Relaxed structures: Fm-3m LiF(100) on P-3m1 Ge2As2Te5(0001)

9 cells of LiF(100) on 5 of Ge2As2Te5(0001), with [001] along [11-20]; the film is strained by +3.6% and −0.3% in the plane and −0.8% along its normal. The learned potential PET-MAD placed the film on the substrate, for up to three pairs of terminations. DFT then relaxed up to 6 Å on each side of the interface, with the rest of the substrate held and the rest of the film rigid, and the same atoms of each slab alone.

The interface (20 As, 81 F, 20 Ge, 81 Li and 50 Te atoms), relaxed in r2SCAN+rVV10:
252
Lattice="4.111 0 0 -2.0555 17.8012 0 0 0 64" pbc="T T F"
Te 2.057 1.187 7.197
Te 0.001 4.747 7.197
Te 2.057 8.308 7.197
Te 0.001 11.868 7.197
Te 2.057 15.428 7.197
As 0.001 0.002 8.761
As 2.056 3.562 8.761
As 0.001 7.122 8.761
As 2.056 10.682 8.761
As 0.001 14.243 8.761
Te 0.004 2.375 10.587
Te 2.06 5.935 10.587
Te 0.004 9.495 10.587
Te 2.06 13.056 10.587
Te 0.004 16.616 10.587
Ge 2.055 1.187 12.285
Ge 0 4.747 12.285
Ge 2.056 8.307 12.285
Ge 0 11.867 12.285
Ge 2.055 15.428 12.285
Te 0 0 14.059
Te 2.056 3.56 14.059
Te 0 7.12 14.059
Te 2.055 10.681 14.059
Te 0 14.241 14.059
Ge 0 2.374 15.832
Ge 2.055 5.934 15.832
Ge 0 9.494 15.832
Ge 2.056 13.054 15.832
Ge 0 16.614 15.832
Te 2.055 1.187 17.534
Te 0 4.747 17.534
Te 2.056 8.307 17.534
Te 0 11.867 17.534
Te 2.055 15.428 17.534
As 0 0 19.4
As 2.056 3.56 19.4
As 0 7.12 19.4
As 2.055 10.681 19.4
As 0 14.241 19.4
Te 0 2.374 20.934
Te 2.055 5.934 20.934
Te 0 9.494 20.934
Te 2.056 13.054 20.934
Te 0 16.614 20.934
Te 2.055 1.187 24.069
Te 0 4.747 24.069
Te 2.056 8.307 24.069
Te 0 11.867 24.069
Te 2.055 15.428 24.069
As 0 0 25.603
As 2.056 3.56 25.603
As 0 7.12 25.603
As 2.055 10.681 25.603
As 0 14.241 25.603
Te 0 2.374 27.469
Te 2.055 5.934 27.469
Te 0 9.494 27.469
Te 2.056 13.054 27.469
Te 0 16.614 27.469
Ge 2.055 1.187 29.171
Ge 0 4.747 29.171
Ge 2.056 8.307 29.171
Ge 0 11.867 29.171
Ge 2.055 15.428 29.171
Te 0 0 30.944
Te 2.056 3.56 30.944
Te 0 7.12 30.944
Te 2.055 10.681 30.944
Te 0 14.241 30.944
Ge 0 2.374 32.718
Ge 2.055 5.934 32.718
Ge 0 9.494 32.718
Ge 2.056 13.054 32.718
Ge 0 16.614 32.718
Te 2.078 1.163 34.438
Te -0.009 4.724 34.443
Te 2.064 8.279 34.441
Te 0.008 11.846 34.441
Te 2.045 15.401 34.448
As 4.052 0.046 36.275
As 2.108 3.61 36.281
As -0.018 7.159 36.266
As 2.039 10.728 36.281
As 0.057 14.282 36.279
Te -0.025 2.362 37.821
Te 2.081 5.917 37.816
Te 0.006 9.485 37.813
Te 2.039 13.028 37.822
Te 0.046 16.603 37.819
F 3.506 0.393 41.018
F 1.461 2.376 41.025
F 3.507 4.358 41.017
F -0.614 8.3 41.033
F 1.459 10.288 41.02
F -0.597 12.266 41.02
F 1.444 14.254 41.03
Li 1.448 0.399 41.075
Li 3.5 2.375 41.062
Li 1.45 4.354 41.073
Li -0.604 6.331 41.083
F 1.436 6.339 41.054
Li 1.45 8.311 41.081
Li -0.609 10.288 41.067
Li 1.446 12.265 41.062
Li -0.604 14.243 41.082
F -0.621 16.216 41.054
Li 1.451 16.222 41.08
F 1.45 0.401 43.015
Li 3.506 0.399 42.997
Li 1.452 2.376 42.996
F 3.508 2.376 43.009
F 1.451 4.352 43.014
Li 3.506 4.353 42.997
F -0.609 6.33 43.022
Li 1.449 6.332 43.007
Li -0.606 8.309 43.002
F 1.448 8.314 43.019
F -0.603 10.288 43.01
Li 1.452 10.29 42.996
Li -0.604 12.264 42.996
F 1.452 12.266 43.009
F -0.607 14.24 43.019
Li 1.45 14.244 43.001
Li -0.608 16.221 43.007
F 1.446 16.223 43.021
Li 1.451 0.399 44.977
F 3.506 0.4 44.98
F 1.452 2.376 44.98
Li 3.507 2.376 44.976
Li 1.451 4.353 44.977
F 3.507 4.352 44.98
Li -0.605 6.331 44.979
F 1.45 6.332 44.983
F -0.605 8.311 44.981
Li 1.45 8.312 44.978
Li -0.604 10.289 44.976
F 1.452 10.289 44.98
F -0.604 12.264 44.979
Li 1.452 12.265 44.976
Li -0.605 14.242 44.978
F 1.45 14.243 44.981
F -0.606 16.222 44.982
Li 1.45 16.222 44.979
F 1.451 0.398 46.949
Li 3.507 0.398 46.949
Li 1.451 2.376 46.949
F 3.507 2.376 46.949
F 1.451 4.354 46.949
Li 3.506 4.354 46.949
F -0.605 6.332 46.949
Li 1.451 6.332 46.949
Li -0.605 8.31 46.949
F 1.451 8.31 46.949
F -0.604 10.288 46.949
Li 1.451 10.288 46.949
Li -0.604 12.266 46.949
F 1.451 12.266 46.949
F -0.604 14.244 46.949
Li 1.451 14.244 46.949
Li -0.604 16.221 46.949
F 1.451 16.221 46.949
Li 1.451 0.398 48.916
F 3.507 0.398 48.916
F 1.451 2.376 48.916
Li 3.507 2.376 48.916
Li 1.451 4.354 48.916
F 3.506 4.354 48.916
Li -0.605 6.332 48.916
F 1.451 6.332 48.916
F -0.605 8.31 48.916
Li 1.451 8.31 48.916
Li -0.604 10.288 48.916
F 1.451 10.288 48.916
F -0.604 12.266 48.916
Li 1.451 12.266 48.916
Li -0.604 14.244 48.916
F 1.451 14.244 48.916
F -0.604 16.221 48.916
Li 1.451 16.221 48.916
F 1.451 0.398 50.883
Li 3.507 0.398 50.883
Li 1.451 2.376 50.883
F 3.507 2.376 50.883
F 1.451 4.354 50.883
Li 3.506 4.354 50.883
F -0.605 6.332 50.883
Li 1.451 6.332 50.883
Li -0.605 8.31 50.883
F 1.451 8.31 50.883
F -0.604 10.288 50.883
Li 1.451 10.288 50.883
Li -0.604 12.266 50.883
F 1.451 12.266 50.883
F -0.604 14.244 50.883
Li 1.451 14.244 50.883
Li -0.604 16.221 50.883
F 1.451 16.221 50.883
Li 1.451 0.398 52.851
F 3.507 0.398 52.851
F 1.451 2.376 52.851
Li 3.507 2.376 52.851
Li 1.451 4.354 52.851
F 3.506 4.354 52.851
Li -0.605 6.332 52.851
F 1.451 6.332 52.851
F -0.605 8.31 52.851
Li 1.451 8.31 52.851
Li -0.604 10.288 52.851
F 1.451 10.288 52.851
F -0.604 12.266 52.851
Li 1.451 12.266 52.851
Li -0.604 14.244 52.851
F 1.451 14.244 52.851
F -0.604 16.221 52.851
Li 1.451 16.221 52.851
F 1.451 0.398 54.82
Li 3.515 0.399 54.832
Li 1.46 2.377 54.832
F 3.506 2.376 54.82
F 1.451 4.354 54.82
Li 3.515 4.355 54.832
F -0.605 6.332 54.82
Li 1.46 6.333 54.832
Li -0.596 8.311 54.832
F 1.451 8.31 54.82
F -0.605 10.288 54.82
Li 1.46 10.289 54.832
Li -0.596 12.267 54.832
F 1.451 12.265 54.82
F -0.605 14.243 54.82
Li 1.46 14.245 54.832
Li -0.596 16.223 54.832
F 1.451 16.221 54.82
Li 1.454 0.396 56.75
Li 3.51 2.374 56.75
Li 1.454 4.352 56.75
Li -0.601 6.33 56.75
Li 1.454 8.308 56.75
Li -0.601 10.286 56.75
Li 1.454 12.264 56.75
Li -0.601 14.242 56.75
Li 1.454 16.22 56.75
F 3.509 0.399 56.83
F 1.453 2.377 56.83
F 3.509 4.355 56.83
F 1.453 6.332 56.83
F -0.602 8.31 56.83
F 1.453 10.288 56.83
F -0.602 12.266 56.83
F 1.453 14.244 56.83
F -0.602 16.222 56.83

The strained slab of Fm-3m LiF(100) alone (81 F and 81 Li atoms), relaxed in r2SCAN+rVV10:
162
Lattice="4.111 0 0 -2.0555 17.8012 0 0 0 30.24" pbc="T T F"
F 3.51 0.399 7.222
F 1.453 2.377 7.222
F 3.51 4.355 7.223
F 1.454 6.333 7.223
F -0.6 8.311 7.223
F 1.456 10.289 7.224
F -0.6 12.266 7.223
F 1.455 14.244 7.222
F -0.601 16.222 7.222
Li 1.457 0.398 7.282
Li 3.515 2.375 7.282
Li 1.456 4.354 7.281
Li -0.599 6.331 7.282
Li 1.454 8.31 7.283
Li -0.601 10.288 7.283
Li 1.455 12.264 7.282
Li -0.598 14.243 7.281
Li 1.457 16.221 7.281
F 1.455 0.399 9.217
Li 3.51 0.398 9.204
Li 1.453 2.377 9.205
F 3.511 2.377 9.217
F 1.457 4.355 9.217
Li 3.503 4.354 9.203
F -0.6 6.333 9.218
Li 1.453 6.332 9.205
Li -0.602 8.311 9.205
F 1.456 8.311 9.218
F -0.6 10.289 9.218
Li 1.455 10.289 9.206
Li -0.6 12.267 9.205
F 1.455 12.267 9.218
F -0.6 14.245 9.217
Li 1.454 14.244 9.204
Li -0.601 16.221 9.205
F 1.455 16.222 9.217
Li 1.455 0.399 11.186
F 3.511 0.4 11.185
F 1.455 2.377 11.185
Li 3.511 2.377 11.186
Li 1.454 4.355 11.186
F 3.511 4.355 11.185
Li -0.6 6.333 11.186
F 1.455 6.333 11.185
F -0.6 8.311 11.185
Li 1.455 8.311 11.187
Li -0.601 10.289 11.186
F 1.456 10.289 11.185
F -0.6 12.267 11.185
Li 1.455 12.268 11.187
Li -0.601 14.244 11.187
F 1.455 14.245 11.185
F -0.6 16.223 11.185
Li 1.454 16.223 11.186
F 1.455 0.4 13.157
Li 3.511 0.4 13.157
Li 1.455 2.378 13.157
F 3.511 2.378 13.157
F 1.455 4.356 13.157
Li 3.51 4.356 13.157
F -0.601 6.334 13.157
Li 1.455 6.334 13.157
Li -0.601 8.312 13.157
F 1.455 8.312 13.157
F -0.6 10.29 13.157
Li 1.455 10.29 13.157
Li -0.6 12.268 13.157
F 1.455 12.268 13.157
F -0.601 14.245 13.157
Li 1.455 14.245 13.157
Li -0.6 16.223 13.157
F 1.455 16.223 13.157
Li 1.455 0.4 15.124
F 3.511 0.4 15.124
F 1.455 2.378 15.124
Li 3.511 2.378 15.124
Li 1.455 4.356 15.124
F 3.51 4.356 15.124
Li -0.601 6.334 15.124
F 1.455 6.334 15.124
F -0.601 8.312 15.124
Li 1.455 8.312 15.124
Li -0.6 10.29 15.124
F 1.455 10.29 15.124
F -0.6 12.268 15.124
Li 1.455 12.268 15.124
Li -0.601 14.245 15.124
F 1.455 14.245 15.124
F -0.6 16.223 15.124
Li 1.455 16.223 15.124
F 1.455 0.4 17.091
Li 3.511 0.4 17.091
Li 1.455 2.378 17.091
F 3.511 2.378 17.091
F 1.455 4.356 17.091
Li 3.51 4.356 17.091
F -0.601 6.334 17.091
Li 1.455 6.334 17.091
Li -0.601 8.312 17.091
F 1.455 8.312 17.091
F -0.6 10.29 17.091
Li 1.455 10.29 17.091
Li -0.6 12.268 17.091
F 1.455 12.268 17.091
F -0.601 14.245 17.091
Li 1.455 14.245 17.091
Li -0.6 16.223 17.091
F 1.455 16.223 17.091
Li 1.455 0.4 19.058
F 3.511 0.4 19.058
F 1.455 2.378 19.058
Li 3.511 2.378 19.058
Li 1.455 4.356 19.058
F 3.51 4.356 19.058
Li -0.601 6.334 19.058
F 1.455 6.334 19.058
F -0.601 8.312 19.058
Li 1.455 8.312 19.058
Li -0.6 10.29 19.058
F 1.455 10.29 19.058
F -0.6 12.268 19.058
Li 1.455 12.268 19.058
Li -0.601 14.245 19.058
F 1.455 14.245 19.058
F -0.6 16.223 19.058
Li 1.455 16.223 19.058
F 1.455 0.4 21.028
Li 3.519 0.401 21.04
Li 1.464 2.379 21.04
F 3.51 2.378 21.028
F 1.455 4.356 21.028
Li 3.519 4.357 21.04
F -0.601 6.334 21.028
Li 1.464 6.335 21.04
Li -0.592 8.313 21.04
F 1.455 8.312 21.028
F -0.601 10.29 21.028
Li 1.464 10.291 21.04
Li -0.592 12.269 21.04
F 1.455 12.267 21.028
F -0.601 14.245 21.028
Li 1.464 14.247 21.04
Li -0.592 16.224 21.04
F 1.455 16.223 21.028
Li 1.458 0.398 22.957
F 3.513 0.401 23.037
F 1.457 2.379 23.037
Li 3.514 2.376 22.957
Li 1.458 4.354 22.957
F 3.513 4.356 23.037
Li -0.597 6.332 22.957
F 1.457 6.334 23.037
F -0.598 8.312 23.037
Li 1.458 8.31 22.957
Li -0.597 10.288 22.957
F 1.457 10.29 23.037
F -0.598 12.268 23.037
Li 1.458 12.266 22.957
Li -0.597 14.244 22.957
F 1.457 14.246 23.037
F -0.598 16.224 23.037
Li 1.458 16.222 22.957
